Relaxed structures: Pm-3m TiRu(110) on P3121 B2O3(01-11)

6 cells of TiRu(110) on 2 of B2O3(01-11), with [1-10] along [2-1-10]; the film is strained by −0.2% and −2.0% in the plane and +0.7% along its normal. The learned potential PET-MAD placed the film on the substrate, for up to three pairs of terminations. DFT then relaxed up to 6 Å on each side of the interface, with the rest of the substrate held and the rest of the film rigid, and the same atoms of each slab alone.

The interface (60 B, 90 O, 36 Ru and 36 Ti atoms), relaxed in r2SCAN+rVV10:
222
Lattice="4.3238 0 0 0 18.0125 0 0 0 43.2" pbc="T T F"
O 2.57 7.675 7.284
O 0.408 16.682 7.284
O 0.463 1.024 7.573
O 2.625 10.03 7.573
B 1.991 8.814 7.73
B 4.153 17.82 7.73
O 4.031 5.937 7.811
O 1.869 14.944 7.811
O 1.55 4.587 8.118
O 3.712 13.593 8.118
B 0.189 4.744 8.197
B 3.13 6.853 8.232
B 2.351 13.751 8.197
B 0.968 15.86 8.232
B 2.34 3.559 8.532
O 3.711 3.671 8.52
B 0.178 12.565 8.532
O 1.549 12.678 8.52
O 0.888 8.745 8.565
O 3.05 17.751 8.565
B 0.723 1.622 8.784
B 2.885 10.628 8.784
O 1.827 2.389 8.992
O 3.988 11.395 8.992
O 2.824 7.083 9.564
O 0.662 16.089 9.564
B 3.348 0.27 9.786
B 1.186 9.276 9.786
O 0.051 1.181 9.912
O 2.213 10.187 9.912
O 0.146 5.863 10.712
B 3.411 6.724 10.747
O 2.308 14.869 10.712
B 1.249 15.73 10.747
O 0.484 8.847 10.87
O 2.646 17.853 10.87
O 1.846 4.427 11.331
O 4.008 13.433 11.331
B 0.813 5.228 11.721
B 2.975 14.235 11.721
O 3.703 3.112 11.774
B 2.342 3.252 11.815
O 1.541 12.118 11.774
B 0.18 12.258 11.815
O 2.838 7.156 11.923
O 0.677 16.162 11.923
B 0.172 2.049 12.108
B 2.334 11.055 12.108
B 2.959 0.071 12.18
O 1.535 2.202 12.162
B 0.797 9.078 12.18
O 3.697 11.209 12.162
O 4 0.864 12.574
O 1.838 9.87 12.574
O 0.524 5.508 13.032
O 2.686 14.514 13.032
B 3.355 7.589 13.123
B 1.193 16.595 13.123
O 0.103 8.443 13.179
O 2.265 17.449 13.179
O 2.265 4.308 14.123
O 0.103 13.314 14.123
B 1.193 5.161 14.18
B 3.355 14.168 14.18
O 2.686 7.243 14.271
O 0.524 16.249 14.271
O 4 2.881 14.729
O 1.838 11.887 14.729
O 1.535 1.542 15.14
B 2.959 3.673 15.123
O 3.697 10.548 15.14
B 0.797 12.679 15.123
B 0.172 1.696 15.194
B 2.334 10.702 15.194
O 0.647 5.597 15.354
O 2.809 14.603 15.354
B 2.334 0.492 15.514
B 0.172 9.498 15.514
O 3.697 0.645 15.568
B 2.959 7.521 15.585
O 1.535 9.652 15.568
B 0.797 16.527 15.585
O 4 8.313 15.979
O 1.838 17.319 15.979
O 2.686 3.951 16.437
O 0.524 12.957 16.437
B 1.193 6.032 16.528
B 3.355 15.039 16.528
O 2.265 6.886 16.585
O 0.103 15.892 16.585
O 0.103 2.751 17.529
O 2.265 11.757 17.529
B 3.355 3.604 17.585
B 1.193 12.611 17.585
O 0.524 5.686 17.676
O 2.686 14.692 17.676
O 1.838 1.324 18.134
O 4 10.33 18.134
B 0.779 2.094 18.531
B 2.958 11.129 18.543
O 3.688 17.992 18.54
B 2.326 0.132 18.595
O 1.52 9.005 18.623
B 0.156 9.154 18.641
O 2.796 4.045 18.748
O 0.617 13.042 18.736
B 0.163 16.95 18.939
B 0.798 5.954 18.996
B 2.318 7.95 18.985
B 2.955 14.981 18.984
O 1.526 17.112 18.998
O 3.68 8.126 19.067
O 1.832 6.751 19.401
O 4 15.761 19.392
O 0.47 2.333 19.848
B 3.353 4.482 19.912
O 2.673 11.408 19.861
B 1.155 13.549 19.873
O 2.245 14.343 19.947
O 0.103 5.311 19.987
B 1.059 1.99 21.036
O 0.429 13.259 21.009
O 2.139 1.172 21.108
O 2.689 4.098 21.057
B 3.262 11.176 21.08
O 4.296 10.289 21.2
O 3.938 17.821 21.488
O 1.647 8.854 21.934
B 2.861 0.468 22.042
O 1.514 16.603 22.137
B 0.172 16.747 22.127
O 0.487 2.524 22.173
O 2.671 11.771 22.178
B 0.803 13.637 22.246
B 0.58 9.652 22.26
B 3.007 4.216 22.353
B 2.128 7.649 22.387
O 1.358 6.527 22.473
O 1.936 14.304 22.529
O 3.498 7.582 22.632
O 3.691 15.88 22.844
O 3.76 5.168 22.965
B 0.053 6.486 23.035
B 2.219 15.663 22.994
O 2.49 3.261 23.27
B 2.992 12.514 23.279
O 4.318 13.144 23.302
O 2.823 0.568 23.433
B 1.144 2.673 23.381
O 0.222 9.857 23.576
Ti 3.623 2.03 24.828
Ti 3.64 8.154 24.836
Ti 3.632 17.105 24.823
Ru 1.346 0.685 25.029
Ti 3.75 14.248 25.038
Ti 3.651 5.151 25.051
Ti 3.701 10.999 25.059
Ru 1.691 12.613 25.088
Ru 1.407 3.64 25.212
Ru 1.423 6.629 25.165
Ru 1.647 9.619 25.2
Ru 1.519 15.691 25.216
Ru 3.652 0.641 27.155
Ti 1.502 2.136 27.169
Ru 3.651 3.645 27.221
Ru 3.651 6.65 27.229
Ti 1.506 8.134 27.182
Ru 3.684 9.633 27.232
Ti 1.532 11.139 27.215
Ru 3.722 12.652 27.194
Ti 1.536 14.151 27.222
Ru 3.687 15.662 27.243
Ti 1.508 17.177 27.19
Ti 1.498 5.17 27.256
Ru 1.505 0.643 29.389
Ti 3.67 2.138 29.366
Ru 1.506 3.638 29.402
Ti 3.667 5.135 29.4
Ru 1.507 6.647 29.411
Ti 3.678 8.147 29.396
Ru 1.523 9.648 29.405
Ti 3.684 11.148 29.394
Ru 1.526 12.65 29.391
Ti 3.685 14.157 29.391
Ru 1.514 15.657 29.405
Ti 3.669 17.159 29.38
Ru 3.676 0.645 31.552
Ti 1.512 2.146 31.578
Ru 3.676 3.647 31.552
Ti 1.512 5.148 31.578
Ru 3.676 6.649 31.552
Ti 1.512 8.15 31.578
Ru 3.676 9.651 31.552
Ti 1.512 11.152 31.578
Ru 3.676 12.653 31.552
Ti 1.512 14.154 31.578
Ru 3.676 15.655 31.552
Ti 1.512 17.156 31.578
Ru 1.513 0.644 33.731
Ru 1.513 3.646 33.731
Ru 1.513 6.648 33.731
Ru 1.513 9.65 33.731
Ru 1.513 12.652 33.731
Ru 1.513 15.654 33.731
Ti 3.675 2.147 33.795
Ti 3.675 5.149 33.795
Ti 3.675 8.151 33.795
Ti 3.675 11.153 33.795
Ti 3.675 14.155 33.795
Ti 3.675 17.157 33.795
Ru 3.674 0.642 35.77
Ru 3.674 3.644 35.77
Ru 3.674 6.646 35.77
Ru 3.674 9.648 35.77
Ru 3.674 12.65 35.77
Ru 3.674 15.653 35.77
Ti 1.515 2.145 35.945
Ti 1.515 5.147 35.945
Ti 1.515 8.15 35.945
Ti 1.515 11.152 35.945
Ti 1.515 14.154 35.945
Ti 1.515 17.156 35.945

The strained slab of Pm-3m TiRu(110) alone (36 Ru and 36 Ti atoms), relaxed in r2SCAN+rVV10:
72
Lattice="4.3238 0 0 0 18.0125 0 0 0 24" pbc="T T F"
Ti 3.665 2.154 6.521
Ti 3.665 5.156 6.521
Ti 3.665 8.158 6.521
Ti 3.665 11.16 6.521
Ti 3.665 14.162 6.521
Ti 3.665 17.164 6.521
Ru 1.502 0.652 6.694
Ru 1.502 3.655 6.694
Ru 1.502 6.657 6.694
Ru 1.502 9.659 6.694
Ru 1.502 12.661 6.694
Ru 1.502 15.663 6.694
Ru 3.665 0.653 8.746
Ti 1.503 2.154 8.699
Ru 3.665 3.655 8.746
Ti 1.503 5.156 8.699
Ru 3.665 6.657 8.746
Ti 1.503 8.158 8.699
Ru 3.665 9.659 8.746
Ti 1.503 11.16 8.699
Ru 3.665 12.661 8.746
Ti 1.503 14.162 8.699
Ru 3.665 15.663 8.746
Ti 1.503 17.164 8.699
Ru 1.503 0.653 10.917
Ti 3.664 2.154 10.899
Ru 1.503 3.655 10.917
Ti 3.664 5.156 10.899
Ru 1.503 6.657 10.917
Ti 3.664 8.158 10.899
Ru 1.503 9.659 10.917
Ti 3.664 11.16 10.899
Ru 1.503 12.662 10.917
Ti 3.664 14.163 10.899
Ru 1.503 15.664 10.917
Ti 3.664 17.165 10.899
Ru 3.666 0.654 13.062
Ti 1.501 2.155 13.088
Ru 3.666 3.656 13.062
Ti 1.501 5.157 13.088
Ru 3.666 6.658 13.062
Ti 1.501 8.159 13.088
Ru 3.666 9.66 13.062
Ti 1.501 11.161 13.088
Ru 3.666 12.662 13.062
Ti 1.501 14.163 13.088
Ru 3.666 15.664 13.062
Ti 1.501 17.165 13.088
Ru 1.503 0.652 15.241
Ru 1.503 3.655 15.241
Ru 1.503 6.657 15.241
Ru 1.503 9.659 15.241
Ru 1.503 12.661 15.241
Ru 1.503 15.663 15.241
Ti 3.665 2.156 15.305
Ti 3.665 5.158 15.305
Ti 3.665 8.16 15.305
Ti 3.665 11.162 15.305
Ti 3.665 14.164 15.305
Ti 3.665 17.166 15.305
Ru 3.664 0.651 17.281
Ru 3.664 3.653 17.281
Ru 3.664 6.655 17.281
Ru 3.664 9.657 17.281
Ru 3.664 12.659 17.281
Ru 3.664 15.661 17.281
Ti 1.505 2.154 17.456
Ti 1.505 5.156 17.456
Ti 1.505 8.158 17.456
Ti 1.505 11.16 17.456
Ti 1.505 14.162 17.456
Ti 1.505 17.164 17.456
